Relaxed crystal structures

MgPd2Cd (Fm-3m), relaxed in r2SCAN:
{"group": "Fm-3m", "cell": {"a": 6.398}, "sites": [["Mg", "4a", 0, 0, 0], ["Pd", "8c", 0.25, 0.25, 0.25], ["Cd", "4b", 0.5, 0.5, 0.5]]}

MgIr2Al (Fm-3m), relaxed in PBEsol:
{"group": "Fm-3m", "cell": {"a": 6.047}, "sites": [["Mg", "4a", 0, 0, 0], ["Ir", "8c", 0.25, 0.25, 0.25], ["Al", "4b", 0.5, 0.5, 0.5]]}

MgRh2Al (Fm-3m), relaxed in PBEsol:
{"group": "Fm-3m", "cell": {"a": 6.028}, "sites": [["Mg", "4a", 0, 0, 0], ["Rh", "8c", 0.25, 0.25, 0.25], ["Al", "4b", 0.5, 0.5, 0.5]]}

Mg2IrPt (Fm-3m), relaxed in PBEsol:
{"group": "Fm-3m", "cell": {"a": 6.193}, "sites": [["Ir", "4a", 0, 0, 0], ["Mg", "8c", 0.25, 0.25, 0.25], ["Pt", "4b", 0.5, 0.5, 0.5]]}

MgOs2Si (Fm-3m), relaxed in PBEsol:
{"group": "Fm-3m", "cell": {"a": 5.969}, "sites": [["Mg", "4a", 0, 0, 0], ["Os", "8c", 0.25, 0.25, 0.25], ["Si", "4b", 0.5, 0.5, 0.5]]}
